Relaxed point defects in Ba7Bi4O (C2/m)

Each is one defect in a periodic cell, named by the atoms that it adds and removes. Nearby atoms may have rearranged, and its site needn't be the most stable one. Unless it was free, the lattice is the bulk crystal's, which may come from another functional.

One interstitial Li atom (Ba28Bi16LiO4, charge +1), loosely relaxed in r2SCAN+rVV10:
49
Lattice="0 -11.6177 0 -7.7276 0 9.8146 -10.5777 0 -9.9376" pbc="T T T"
Ba -10.583 -5.81 -9.918
Ba -11.12 -8.716 -7.543
Ba -11.123 -2.905 -7.543
Bi -9.099 -11.613 -6.55
Bi -9.15 -5.807 -6.548
Ba -7.527 -8.693 -5.324
Ba -7.537 -2.911 -5.316
Ba -12.168 -5.807 -4.611
Ba -12.143 -0.007 -4.593
Bi -10.577 -8.698 -3.348
Bi -10.565 -2.918 -3.337
Ba -8.578 -5.783 -2.358
Ba -8.536 0.001 -2.435
Bi -15.174 -11.616 -2.233
Bi -15.157 -5.81 -2.172
Bi -6 -8.682 -2.086
Bi -6.01 -2.934 -2.085
Ba -13.368 -8.716 -1.426
Ba -4.131 -5.802 -1.432
Ba -13.368 -2.897 -1.433
Ba -4.193 -0.003 -1.408
O -18.282 -8.706 -0.11
O -18.282 -2.911 -0.11
Ba -18.28 0 -0.108
Ba -9.133 -8.825 -0.008
Ba -9.122 -2.737 -0.04
O -9.13 -0.025 -0.015
O -8.842 -5.882 0.157
Li -7.213 -5.869 0.943
Ba -14.083 -11.614 1.28
Ba -14.132 -5.811 1.297
Ba -4.81 -2.845 1.346
Ba -4.793 -8.786 1.35
Bi -12.28 -8.716 2.055
Bi -3.166 -5.808 2.088
Bi -12.284 -2.893 2.052
Bi -3.03 -0.008 2.117
Ba -9.762 -11.587 2.384
Ba -9.987 -5.811 2.402
Bi -7.648 -8.617 3.216
Bi -7.659 -2.986 3.215
Ba -6.112 -11.609 4.479
Ba -6.07 -5.802 4.576
Ba -10.703 -8.715 5.261
Ba -10.712 -2.907 5.266
Bi -9.114 -5.81 6.442
Bi -9.129 0 6.436
Ba -7.078 -8.702 7.466
Ba -7.081 -2.914 7.467

One interstitial Li atom (Ba28Bi16LiO4, charge -1), loosely relaxed in r2SCAN+rVV10:
49
Lattice="0 -11.6177 0 -7.7276 0 9.8146 -10.5777 0 -9.9376" pbc="T T T"
Ba -11.165 -2.912 -7.584
Ba -11.221 -8.691 -7.481
Bi -9.136 -11.607 -6.606
Bi -9.154 -5.832 -6.589
Ba -7.585 -2.909 -5.369
Ba -7.542 -8.719 -5.349
Ba -12.241 -5.841 -4.639
Ba -12.203 -0.005 -4.636
Bi -10.593 -8.727 -3.396
Bi -10.647 -2.925 -3.438
Ba -8.601 -5.797 -2.431
Ba -8.581 -0.043 -2.429
Bi -15.18 -5.813 -2.167
Bi -6.182 -2.926 -2.16
Bi -15.174 -0.023 -2.152
Bi -6.033 -8.757 -2.126
Ba -13.368 -8.724 -1.453
Ba -4.326 -5.782 -1.381
Ba -13.337 -2.917 -1.412
Ba -4.271 -0.095 -1.375
Li -1.911 -3.039 -0.725
O -0.209 -3.131 -0.123
Ba -9.151 -2.915 -0.066
O -9.196 -0.025 -0.055
Ba -0.042 -11.403 0.002
Ba -9.137 -8.754 -0.048
O -0.038 -8.781 0.009
Ba -0.039 -5.923 0.009
O -9.156 -5.787 -0.045
Ba -14.087 -5.814 1.296
Ba -4.989 -2.912 1.349
Ba -14.065 -0.022 1.298
Ba -4.893 -8.745 1.378
Bi -12.274 -8.719 2.038
Bi -3.143 -5.798 2.068
Bi -12.266 -2.922 2.072
Bi -3.097 -0.037 2.086
Ba -9.775 -5.832 2.316
Ba -9.765 -0.028 2.335
Bi -7.733 -8.729 3.28
Bi -7.73 -2.915 3.353
Ba -6.112 -11.605 4.522
Ba -6.144 -5.841 4.525
Ba -10.744 -8.735 5.287
Ba -10.783 -2.919 5.339
Bi -9.179 -5.814 6.533
Bi -9.145 -0.015 6.525
Ba -7.092 -8.702 7.41
Ba -6.935 -2.894 7.412

One interstitial Li atom (Ba28Bi16LiO4, atomic moments summing to 0.3 μB), loosely relaxed in r2SCAN+rVV10:
49
Lattice="0 -11.6177 0 -7.7276 0 9.8146 -10.5777 0 -9.9376" pbc="T T T"
Ba -11.161 -2.908 -7.595
Ba -11.202 -8.686 -7.497
Bi -9.144 -5.814 -6.595
Bi -9.143 0 -6.612
Ba -7.558 -8.72 -5.353
Ba -7.581 -2.906 -5.36
Ba -12.206 -5.818 -4.639
Ba -12.187 -0.021 -4.636
Bi -10.617 -8.728 -3.409
Bi -10.628 -2.923 -3.435
Ba -8.598 -5.807 -2.418
Ba -8.584 -0.042 -2.419
Bi -15.164 -5.821 -2.197
Bi -6.165 -2.929 -2.166
Bi -15.169 -0.008 -2.182
Bi -6.052 -8.757 -2.124
Ba -13.36 -8.724 -1.427
Ba -4.326 -5.787 -1.376
Ba -13.328 -2.912 -1.422
Ba -4.281 -0.096 -1.366
Li -1.922 -3.059 -0.761
O -0.228 -3.157 -0.143
Ba -9.137 -2.924 -0.06
Ba -0.044 -11.388 0.012
Ba -9.143 -8.755 -0.043
O -0.018 -8.782 0
Ba -0.029 -5.914 0.01
O -9.165 -5.785 -0.036
O -9.175 -0.009 -0.038
Ba -14.081 -5.829 1.294
Ba -4.963 -2.916 1.342
Ba -14.071 -0.01 1.295
Ba -4.911 -8.741 1.375
Bi -12.27 -8.725 2.072
Bi -3.141 -5.82 2.1
Bi -12.283 -2.92 2.055
Bi -3.115 -0.014 2.113
Ba -9.779 -5.829 2.326
Ba -9.775 -0.025 2.336
Bi -7.722 -8.729 3.32
Bi -7.738 -2.915 3.345
Ba -6.153 -5.821 4.513
Ba -6.14 -0.005 4.523
Ba -10.745 -8.74 5.305
Ba -10.785 -2.921 5.308
Bi -9.186 -5.792 6.538
Bi -9.157 -0.042 6.534
Ba -7.112 -8.693 7.397
Ba -6.926 -2.902 7.403

One interstitial B atom (BBa28Bi16O4, charge +3), loosely relaxed in r2SCAN+rVV10:
49
Lattice="0 -11.6177 0 -7.7276 0 9.8146 -10.5777 0 -9.9376" pbc="T T T"
Ba -11.178 -2.919 -7.641
Ba -11.166 -8.758 -7.53
Bi -9.143 -5.825 -6.585
Bi -9.115 -0.042 -6.58
Ba -7.571 -8.715 -5.438
Ba -7.53 -2.963 -5.419
Ba -12.16 -5.788 -4.645
Ba -12.13 -0.073 -4.601
Bi -10.594 -8.709 -3.451
Bi -10.496 -2.991 -3.325
Ba -8.441 -0.043 -2.663
Ba -8.46 -5.892 -2.452
Bi -15.178 0 -2.255
Bi -15.22 -5.754 -2.236
Bi -6.007 -2.91 -2.152
Bi -6.097 -8.762 -2.092
Ba -13.446 -8.671 -1.552
Ba -13.353 -2.896 -1.47
Ba -4.191 -5.799 -1.408
Ba -4.107 -0.01 -1.438
Ba -9.429 -9.206 -0.21
Ba -9.107 -2.548 -0.053
O -9.2 -0.078 -0.088
O -0.032 -8.457 0.001
Ba -0.043 -5.939 0.018
O -8.346 -6.493 0.512
Ba -14.09 -11.613 1.233
Ba -4.765 -8.743 1.242
Ba -14.135 -5.798 1.212
B -7.704 -7.215 1.345
Ba -4.932 -2.898 1.301
Bi -12.271 -8.675 1.988
Bi -12.249 -2.904 2.029
Bi -3.134 -5.8 2.069
Bi -3.086 -0.013 2.081
Ba -9.865 -0.051 2.463
Ba -9.996 -5.639 2.68
Bi -7.737 -8.622 3.17
Bi -7.735 -2.86 3.273
Ba -6.02 -5.659 4.483
Ba -5.984 -0.04 4.453
Ba -11.042 -8.656 5.328
Ba -10.781 -2.804 5.326
Bi -9.104 -11.395 6.22
Bi -9.185 -5.836 6.349
Ba -7.132 -2.909 7.417
Ba -7.102 -8.679 7.47
O -7.806 -2.539 9.737
Ba -7.702 -0.029 9.763

One interstitial B atom (BBa28Bi16O4, charge +1), loosely relaxed in r2SCAN+rVV10:
49
Lattice="0 -11.6177 0 -7.7276 0 9.8146 -10.5777 0 -9.9376" pbc="T T T"
Ba -11.244 -8.785 -7.566
Ba -11.208 -2.969 -7.554
Bi -9.118 -5.83 -6.552
Bi -9.144 -0.033 -6.591
Ba -7.541 -8.765 -5.467
Ba -7.518 -2.895 -5.439
Ba -12.212 -5.834 -4.594
Ba -12.205 -0.027 -4.624
Bi -10.585 -8.723 -3.362
Bi -10.566 -2.941 -3.353
Ba -8.507 -5.834 -2.744
Ba -8.533 -0.011 -2.591
Bi -6.078 -8.781 -2.231
Bi -15.204 -5.828 -2.191
Bi -6.067 -2.921 -2.173
Bi -15.188 -0.03 -2.198
Ba -13.398 -8.729 -1.461
Ba -13.382 -2.93 -1.457
Ba -4.329 -5.853 -1.319
Ba -4.25 -0.02 -1.33
Ba -9.118 -9.052 -0.061
O -0.037 -8.469 0.016
Ba -0.037 -5.945 0.005
O -0.034 -2.666 0.019
Ba -9.085 -2.575 -0.046
Ba -0.042 -0.142 0.011
O -9.114 -0.023 -0.045
O -8.417 -6.019 0.106
B -7.157 -6.121 0.3
Ba -5.027 -8.578 1.319
Ba -14.091 -5.826 1.271
Ba -4.971 -3.026 1.35
Ba -14.067 -0.03 1.255
Bi -12.232 -8.711 2.002
Bi -12.222 -2.948 2.003
Bi -3.213 -11.61 2.096
Bi -3.057 -5.826 2.154
Ba -9.774 -0.017 2.48
Ba -9.765 -5.84 2.596
Bi -7.755 -8.74 3.334
Bi -7.748 -2.925 3.312
Ba -6.118 -5.827 4.539
Ba -6.109 -0.022 4.504
Ba -10.814 -8.768 5.32
Ba -10.802 -2.921 5.321
Bi -9.233 -5.85 6.473
Bi -9.194 -0.036 6.486
Ba -7.165 -8.789 7.464
Ba -7.163 -2.966 7.463

One interstitial B atom (BBa28Bi16O4, charge -1, atomic moments summing to 0.4 μB), loosely relaxed in r2SCAN+rVV10:
49
Lattice="0 -11.6177 0 -7.7276 0 9.8146 -10.5777 0 -9.9376" pbc="T T T"
Ba -11.203 -2.974 -7.589
Ba -11.207 -8.785 -7.547
Bi -9.146 -0.033 -6.57
Bi -9.132 -5.849 -6.548
Ba -7.463 -8.759 -5.399
Ba -7.473 -2.909 -5.416
Ba -12.166 -5.839 -4.597
Ba -12.168 -0.045 -4.601
Bi -10.554 -8.727 -3.388
Bi -10.568 -2.958 -3.382
Ba -8.4 -5.831 -2.751
Ba -8.48 -0.019 -2.587
Bi -15.183 -5.845 -2.185
Bi -6.079 -2.903 -2.153
Bi -15.165 -0.026 -2.218
Bi -6.084 -8.784 -2.123
Ba -13.374 -8.731 -1.479
Ba -13.386 -2.946 -1.482
Ba -4.364 -5.84 -1.374
Ba -4.248 -0.043 -1.409
Ba -9.093 -9.084 -0.045
O -0.031 -8.54 0.001
Ba -0.025 -6.008 0.011
Ba -9.108 -2.61 -0.03
O -0.035 -2.623 0.004
Ba -0.017 -0.085 -0.008
O -9.119 -0.03 -0.032
O -8.471 -5.767 0.143
B -7.193 -5.716 0.296
Ba -5.014 -8.635 1.348
Ba -5.037 -3.125 1.333
Ba -14.049 -0.034 1.339
Ba -14.058 -5.847 1.364
Bi -12.202 -8.73 1.939
Bi -12.204 -2.957 1.928
Bi -3.233 -0.057 2.107
Bi -3.062 -5.868 2.152
Ba -9.844 -0.042 2.497
Ba -9.799 -5.84 2.611
Bi -7.761 -8.734 3.36
Bi -7.759 -2.949 3.364
Ba -6.123 -5.836 4.534
Ba -6.116 -0.046 4.489
Ba -10.908 -8.769 5.278
Ba -10.91 -2.945 5.28
Bi -9.208 -0.044 6.443
Bi -9.247 -5.856 6.463
Ba -7.18 -8.802 7.416
Ba -7.192 -2.963 7.462

One interstitial B atom (BBa28Bi16O4, atomic moments summing to 0.2 μB), loosely relaxed in r2SCAN+rVV10:
49
Lattice="0 -11.6177 0 -7.7276 0 9.8146 -10.5777 0 -9.9376" pbc="T T T"
Ba -11.235 -8.786 -7.554
Ba -11.22 -2.979 -7.596
Bi -9.186 -0.034 -6.602
Bi -9.087 -5.847 -6.542
Ba -7.488 -8.819 -5.437
Ba -7.504 -2.853 -5.441
Ba -12.169 -5.841 -4.594
Ba -12.2 -0.043 -4.614
Bi -10.562 -8.735 -3.368
Bi -10.571 -2.945 -3.362
Ba -8.481 -5.83 -2.713
Ba -8.482 -0.04 -2.591
Bi -15.208 -5.847 -2.213
Bi -6.087 -2.953 -2.168
Bi -15.157 -0.027 -2.191
Bi -6.085 -8.731 -2.149
Ba -13.381 -8.732 -1.471
Ba -13.398 -2.946 -1.469
Ba -4.268 -0.043 -1.425
Ba -4.324 -5.843 -1.297
Ba -9.115 -2.607 -0.053
Ba -9.108 -9.081 -0.033
O -0.028 -8.53 0.003
Ba -0.023 -6.011 0.012
O -0.031 -2.619 0.007
Ba -0.017 -0.086 -0.009
O -9.127 -0.028 -0.032
O -8.448 -5.762 0.14
B -7.169 -5.713 0.295
Ba -5.005 -8.642 1.347
Ba -14.086 -5.848 1.261
Ba -5.027 -3.11 1.328
Ba -14.033 -0.035 1.354
Bi -12.209 -8.684 1.967
Bi -12.208 -3.005 1.965
Bi -3.239 -0.055 2.074
Bi -3.045 -5.866 2.171
Ba -9.829 -0.031 2.506
Ba -9.771 -5.849 2.579
Bi -7.755 -8.755 3.341
Bi -7.756 -2.93 3.347
Ba -6.123 -5.839 4.531
Ba -6.095 -0.043 4.506
Ba -10.869 -8.827 5.306
Ba -10.869 -2.885 5.309
Bi -9.269 -5.857 6.452
Bi -9.162 -0.047 6.477
Ba -7.153 -8.794 7.423
Ba -7.176 -2.975 7.472

One interstitial B atom (BBa28Bi16O4, charge +2, atomic moments summing to 0.6 μB), loosely relaxed in r2SCAN+rVV10:
49
Lattice="0 -11.6177 0 -7.7276 0 9.8146 -10.5777 0 -9.9376" pbc="T T T"
Ba -11.183 -8.76 -7.558
Ba -11.175 -2.94 -7.622
Bi -9.126 -5.818 -6.57
Bi -9.122 -0.036 -6.575
Ba -7.575 -8.716 -5.425
Ba -7.541 -2.947 -5.393
Ba -12.141 -5.789 -4.625
Ba -12.147 -0.062 -4.61
Bi -10.598 -8.708 -3.418
Bi -10.511 -2.973 -3.308
Ba -8.471 -0.025 -2.612
Ba -8.454 -5.886 -2.409
Bi -15.193 -11.616 -2.261
Bi -6.079 -8.779 -2.162
Bi -15.216 -5.768 -2.248
Bi -6.028 -2.93 -2.127
Ba -13.458 -8.681 -1.529
Ba -13.377 -2.893 -1.466
Ba -4.167 -0.014 -1.397
Ba -4.227 -5.842 -1.349
Ba -9.409 -9.153 -0.135
O -9.202 -0.069 -0.057
O -0.017 -8.437 -0.004
Ba -0.015 -5.92 -0.005
Ba -9.132 -2.541 -0.021
O -8.415 -6.407 0.389
B -7.402 -7.01 0.964
Ba -14.122 -5.789 1.226
Ba -14.089 -0.008 1.238
Ba -4.848 -8.672 1.272
Ba -4.936 -2.929 1.347
Bi -12.305 -8.682 1.995
Bi -12.248 -2.913 2.026
Bi -3.073 -5.79 2.102
Bi -3.111 -0.015 2.091
Ba -9.82 -0.024 2.502
Ba -9.894 -5.716 2.61
Bi -7.756 -8.589 3.083
Bi -7.732 -2.866 3.303
Ba -6.046 -11.572 4.433
Ba -6.046 -5.736 4.455
Ba -10.952 -8.693 5.305
Ba -10.809 -2.864 5.328
Bi -9.149 -11.501 6.332
Bi -9.206 -5.846 6.391
Ba -7.143 -2.921 7.396
Ba -7.141 -8.712 7.455
O -7.769 -2.595 9.754
Ba -7.72 -0.084 9.768

One interstitial Mg atom (Ba28Bi16MgO4, charge +2), loosely relaxed in r2SCAN+rVV10:
49
Lattice="0 -11.6177 0 -7.7276 0 9.8146 -10.5777 0 -9.9376" pbc="T T T"
Ba -11.142 -8.738 -7.556
Ba -11.147 -2.885 -7.557
Bi -9.119 -11.614 -6.556
Bi -9.216 -5.808 -6.592
Ba -7.556 -8.681 -5.362
Ba -7.562 -2.926 -5.359
Ba -12.19 -5.813 -4.607
Ba -12.148 -0.006 -4.585
Bi -10.568 -8.682 -3.353
Bi -10.563 -2.94 -3.348
Ba -8.53 -0.005 -2.513
Ba -8.565 -5.796 -2.32
Bi -15.197 -0.001 -2.273
Bi -6.001 -8.7 -2.135
Bi -15.173 -5.814 -2.122
Bi -6.012 -2.92 -2.134
Ba -13.376 -8.726 -1.451
Ba -4.155 -5.805 -1.493
Ba -13.379 -2.892 -1.457
Ba -4.15 -0.003 -1.496
Ba -9.125 -8.932 -0.058
Ba -9.126 -2.676 -0.082
Ba -18.293 -0.002 -0.132
O -0.036 -8.732 -0.01
Ba -0.057 -5.812 -0.002
O -0.038 -2.884 -0.01
O -9.123 -0.002 -0.038
O -8.729 -5.822 0.223
Mg -7.086 -5.819 1.243
Ba -4.759 -8.829 1.271
Ba -14.179 -5.814 1.294
Ba -4.77 -2.795 1.268
Ba -14.123 0.001 1.254
Bi -12.293 -8.729 2.031
Bi -12.299 -2.888 2.027
Bi -3.296 -5.804 2.053
Bi -3.024 -0.003 2.109
Ba -9.795 -11.605 2.381
Ba -10.135 -5.815 2.387
Bi -7.618 -8.515 3.137
Bi -7.625 -3.09 3.135
Ba -6.07 -11.611 4.417
Ba -6.027 -5.8 4.669
Ba -10.721 -8.7 5.228
Ba -10.73 -2.925 5.232
Bi -9.106 -0.003 6.298
Bi -9.131 -5.81 6.403
Ba -7.084 -8.713 7.464
Ba -7.086 -2.908 7.465

One interstitial Mg atom (Ba28Bi16MgO4), loosely relaxed in r2SCAN+rVV10:
49
Lattice="0 -11.6177 0 -7.7276 0 9.8146 -10.5777 0 -9.9376" pbc="T T T"
Ba -11.137 -2.92 -7.561
Ba -11.194 -8.719 -7.483
Bi -9.143 -11.616 -6.614
Bi -9.149 -5.829 -6.615
Ba -7.586 -2.917 -5.37
Ba -7.555 -8.722 -5.34
Ba -12.206 -5.829 -4.635
Ba -12.19 -0.021 -4.624
Bi -10.615 -8.729 -3.401
Bi -10.647 -2.928 -3.444
Ba -8.614 -5.809 -2.405
Ba -8.595 -0.032 -2.412
Bi -15.164 -5.834 -2.193
Bi -6.235 -2.925 -2.18
Bi -15.16 -0.017 -2.181
Bi -6.029 -8.748 -2.127
Ba -13.35 -8.731 -1.412
Ba -4.324 -5.741 -1.396
Ba -13.318 -2.925 -1.401
Ba -4.297 -0.122 -1.382
Mg -2.058 -2.959 -0.791
O -0.209 -3.036 -0.164
Ba -0.043 -11.398 0.011
Ba -9.133 -8.746 -0.023
O -0.017 -8.748 -0.006
Ba -0.036 -5.986 -0.002
O -9.172 -5.812 -0.025
Ba -9.15 -2.906 -0.035
O -9.183 -0.028 -0.028
Ba -4.904 -8.742 1.343
Ba -14.079 -5.833 1.296
Ba -4.97 -2.916 1.337
Ba -14.068 -0.018 1.303
Bi -12.274 -8.729 2.083
Bi -3.137 -5.824 2.097
Bi -12.29 -2.925 2.081
Bi -3.111 -0.013 2.118
Ba -9.78 -5.83 2.339
Ba -9.778 -0.016 2.352
Bi -7.713 -8.732 3.313
Bi -7.735 -2.916 3.358
Ba -6.13 -5.83 4.491
Ba -6.119 -0.002 4.495
Ba -10.75 -8.74 5.321
Ba -10.785 -2.925 5.337
Bi -9.155 -5.807 6.518
Bi -9.144 -0.041 6.526
Ba -7.082 -8.708 7.38
Ba -6.863 -2.917 7.351

One interstitial Mg atom (Ba28Bi16MgO4, charge +1, atomic moments summing to 0.4 μB), loosely relaxed in r2SCAN+rVV10:
49
Lattice="0 -11.6177 0 -7.7276 0 9.8146 -10.5777 0 -9.9376" pbc="T T T"
Ba -10.579 -11.377 -9.916
Ba -10.572 -5.987 -9.923
Ba -11.135 -2.913 -7.599
Ba -11.186 -8.708 -7.481
Bi -9.141 -5.814 -6.609
Bi -9.147 -0.012 -6.614
Ba -7.559 -8.724 -5.352
Ba -7.576 -2.913 -5.367
Ba -12.195 -5.814 -4.636
Ba -12.186 -0.032 -4.636
Bi -10.618 -8.732 -3.416
Bi -10.599 -2.923 -3.432
Ba -8.612 -5.814 -2.415
Ba -8.605 -0.031 -2.421
Bi -15.155 -5.838 -2.197
Bi -6.123 -2.931 -2.166
Bi -15.159 0.001 -2.19
Bi -6.076 -8.749 -2.121
Ba -13.338 -8.727 -1.407
Ba -4.383 -5.829 -1.359
Ba -13.305 -2.916 -1.426
Ba -4.358 -0.043 -1.351
Mg -2.036 -2.972 -0.959
O -0.246 -3.05 -0.21
O -18.295 -8.742 -0.124
Ba -9.148 -8.742 -0.015
O -9.163 -5.822 -0.028
Ba -9.132 -2.913 -0.043
O -9.167 -0.018 -0.03
Ba -14.071 -5.841 1.294
Ba -14.07 -0.006 1.296
Ba -4.933 -8.74 1.395
Ba -4.981 -2.92 1.379
Bi -12.293 -2.922 2.027
Bi -12.257 -8.731 2.115
Bi -3.134 -5.813 2.084
Bi -3.119 -0.028 2.093
Ba -9.788 -5.83 2.327
Ba -9.785 -0.02 2.334
Bi -7.738 -8.732 3.395
Bi -7.749 -2.919 3.358
Ba -6.132 -5.809 4.505
Ba -6.13 -0.023 4.512
Ba -10.818 -2.927 5.217
Ba -10.763 -8.746 5.362
Bi -9.218 -5.714 6.601
Bi -9.197 -0.143 6.61
Ba -7.076 -8.708 7.387
Ba -6.792 -2.916 7.354

One interstitial S atom (Ba28Bi16O4S, charge -2), relaxed in r2SCAN+rVV10:
49
Lattice="0 -11.6177 0 -7.7276 0 9.8146 -10.5777 0 -9.9376" pbc="T T T"
Ba -11.163 -2.906 -7.631
Ba -11.185 -8.717 -7.533
Bi -9.121 -5.787 -6.61
Bi -9.114 -0.034 -6.613
Ba -7.562 -8.717 -5.424
Ba -7.523 -2.911 -5.345
Ba -12.303 -5.589 -4.741
Ba -12.301 -0.247 -4.74
Bi -10.666 -8.725 -3.552
Bi -10.458 -2.92 -3.349
Ba -8.604 -11.59 -2.473
Ba -8.605 -5.849 -2.473
Bi -6.026 -8.731 -2.217
Bi -15.237 -11.467 -2.089
Bi -15.243 -5.975 -2.098
Bi -6.022 -2.914 -2.104
Ba -13.6 -2.913 -1.992
Ba -13.288 -8.716 -1.447
Ba -4.249 -5.775 -1.418
Ba -4.238 -0.055 -1.414
Ba -18.285 -11.472 -0.139
O -9.149 -11.504 -0.081
Ba -9.151 -8.725 -0.068
O -9.148 -5.949 -0.082
Ba -9.153 -2.915 -0.084
Ba -4.996 -8.729 1.304
Ba -14.04 -5.775 1.255
Ba -14.028 -0.047 1.259
Ba -4.688 -2.914 1.805
Bi -3.04 -11.473 1.936
Bi -3.048 -5.975 1.936
Bi -12.269 -2.912 1.956
Bi -12.257 -8.715 2.064
Ba -9.671 -11.566 2.319
Ba -9.674 -5.88 2.317
Bi -7.823 -2.91 3.182
Bi -7.612 -8.723 3.398
Ba -5.968 -5.576 4.577
Ba -5.96 -0.249 4.583
S -3.873 -2.908 4.886
Ba -10.762 -2.917 5.189
Ba -10.719 -8.727 5.26
Bi -9.165 -5.791 6.447
Bi -9.16 -0.041 6.449
Ba -7.087 -8.711 7.361
Ba -7.124 -2.912 7.475
O -7.711 -8.75 9.793
Ba -7.711 -5.934 9.794
O -7.717 -2.966 9.799

One interstitial S atom (Ba28Bi16O4S), loosely relaxed in r2SCAN+rVV10:
49
Lattice="0 -11.6177 0 -7.7276 0 9.8146 -10.5777 0 -9.9376" pbc="T T T"
Ba -11.145 -8.71 -7.563
Ba -11.146 -2.889 -7.623
Bi -9.1 -11.574 -6.609
Bi -9.115 -5.781 -6.603
Ba -7.552 -2.871 -5.37
Ba -7.578 -8.666 -5.341
Ba -12.098 -11.574 -4.652
Ba -12.167 -5.781 -4.657
Bi -10.588 -2.855 -3.473
Bi -10.575 -8.684 -3.375
Ba -8.509 -11.6 -2.433
Ba -8.618 -5.796 -2.377
Bi -15.17 -5.765 -2.255
Bi -15.101 -11.606 -2.206
Bi -5.974 -2.871 -2.173
Bi -6.017 -8.803 -2.129
Ba -13.349 -8.663 -1.461
Ba -13.317 -2.9 -1.454
Ba -4.066 -0.001 -1.478
Ba -4.317 -5.852 -1.326
Ba -18.235 -11.571 -0.165
O -9.423 -5.276 -0.162
O -18.271 -8.69 -0.122
Ba -9.159 -2.819 -0.101
O -9.139 -11.397 -0.035
Ba -9.105 -8.872 0.009
Ba -0.019 -5.866 -0.005
Ba -14.103 -5.772 1.242
Ba -14.064 -11.556 1.269
Ba -4.948 -2.997 1.308
Ba -4.876 -8.803 1.424
S -7.23 -7.113 1.823
Bi -12.277 -8.658 2.034
Bi -3.05 -0.105 2.037
Bi -3.045 -5.844 2.089
Bi -12.339 -2.846 2.067
Ba -9.909 -5.714 2.193
Ba -9.847 -0.112 2.33
Bi -7.729 -2.896 3.272
Bi -7.777 -9.077 3.697
Ba -6.225 -5.836 4.423
Ba -5.835 -0.26 4.485
Ba -10.721 -2.895 5.238
Ba -10.924 -8.587 5.293
Bi -9.044 -11.439 6.244
Bi -9.23 -5.784 6.513
Ba -7.031 -8.671 7.435
Ba -7.093 -2.907 7.424
O -7.726 -2.728 9.756

One interstitial S atom (Ba28Bi16O4S, charge -1, atomic moments summing to 0.6 μB), relaxed in r2SCAN+rVV10:
49
Lattice="0 -11.6177 0 -7.7276 0 9.8146 -10.5777 0 -9.9376" pbc="T T T"
Ba -11.18 -2.915 -7.645
Ba -11.2 -8.715 -7.524
Bi -9.13 -5.774 -6.589
Bi -9.142 -0.064 -6.588
Ba -7.56 -8.727 -5.424
Ba -7.476 -2.917 -5.362
Ba -12.335 -5.595 -4.727
Ba -12.321 -0.219 -4.733
Bi -10.656 -8.713 -3.569
Bi -10.431 -2.913 -3.353
Ba -8.595 -11.57 -2.472
Ba -8.586 -5.86 -2.466
Bi -6.011 -8.709 -2.225
Bi -15.238 -11.462 -2.091
Bi -15.23 -5.975 -2.096
Bi -6.024 -2.907 -2.094
Ba -13.593 -2.905 -1.997
Ba -13.271 -8.719 -1.451
Ba -4.22 -5.759 -1.421
Ba -4.232 -0.042 -1.418
O -9.146 -11.514 -0.081
Ba -9.143 -8.726 -0.072
O -9.142 -5.941 -0.077
Ba -9.146 -2.915 -0.083
Ba -5.011 -8.729 1.296
Ba -14.052 -5.783 1.258
Ba -14.056 -0.068 1.259
Ba -4.695 -2.921 1.823
Bi -3.045 -11.473 1.933
Bi -3.049 -5.981 1.935
Bi -12.263 -2.922 1.944
Bi -12.272 -8.734 2.068
Ba -9.692 -11.571 2.313
Ba -9.686 -5.887 2.317
Bi -7.854 -2.919 3.191
Bi -7.628 -8.736 3.409
Ba -5.95 -5.603 4.57
Ba -5.943 -0.239 4.571
S -3.862 -2.912 4.888
Ba -10.809 -2.905 5.209
Ba -10.721 -8.719 5.265
Bi -9.138 -5.757 6.418
Bi -9.15 -0.049 6.439
Ba -7.079 -8.703 7.361
Ba -7.103 -2.903 7.485
Ba -7.719 -11.447 9.801
O -7.715 -8.746 9.796
Ba -7.706 -5.93 9.782
O -7.715 -3.01 9.796

One interstitial Ni atom (Ba28Bi16NiO4, charge +2, atomic moments summing to 1.6 μB), loosely relaxed in r2SCAN+rVV10:
49
Lattice="0 -11.6177 0 -7.7276 0 9.8146 -10.5777 0 -9.9376" pbc="T T T"
O -10.581 -8.75 -9.89
Ba -11.066 -8.69 -7.503
Ba -11.139 -2.879 -7.539
Bi -9.097 -11.601 -6.509
Bi -9.119 -5.813 -6.524
Ba -7.52 -2.918 -5.365
Ba -7.552 -8.682 -5.27
Ba -12.223 -5.772 -4.618
Ba -12.221 -0.032 -4.599
Bi -10.685 -8.705 -3.432
Bi -10.604 -2.921 -3.368
Ba -8.572 -0.089 -2.526
Ba -8.621 -5.815 -2.44
Bi -15.224 -11.608 -2.268
Bi -15.23 -5.747 -2.244
Bi -6 -2.811 -2.171
Bi -6.284 -8.576 -1.743
Ba -13.526 -8.672 -1.516
Ba -13.392 -2.872 -1.453
Ba -4.256 -11.522 -1.383
Ba -4.246 -5.727 -1.366
Ba -9.592 -9.197 -0.131
Ba -9.073 -2.748 -0.056
O -9.279 -0.165 -0.058
Ba -0.017 -5.7 0.013
Ba -0.018 -0.001 0.022
O -8.655 -5.919 0.095
Ni -7.359 -7.189 0.413
Ba -14.135 -5.801 1.273
Ba -14.121 -0.005 1.269
Ba -4.95 -2.891 1.365
Ba -4.549 -8.694 1.451
Bi -12.291 -2.918 2.042
Bi -12.413 -8.705 2.083
Bi -3.068 -5.699 2.118
Bi -3.07 -0.074 2.115
Ba -9.817 -5.748 2.318
Ba -9.84 -0.101 2.435
Bi -7.673 -8.576 2.824
Bi -7.715 -2.845 3.363
Ba -6.144 -11.515 4.448
Ba -6.118 -5.761 4.454
Ba -10.709 -8.628 5.142
Ba -10.786 -2.881 5.294
Bi -9.223 -11.483 6.39
Bi -9.176 -5.824 6.408
Ba -7.12 -2.853 7.414
Ba -7.141 -8.658 7.542
O -7.727 -2.91 9.805
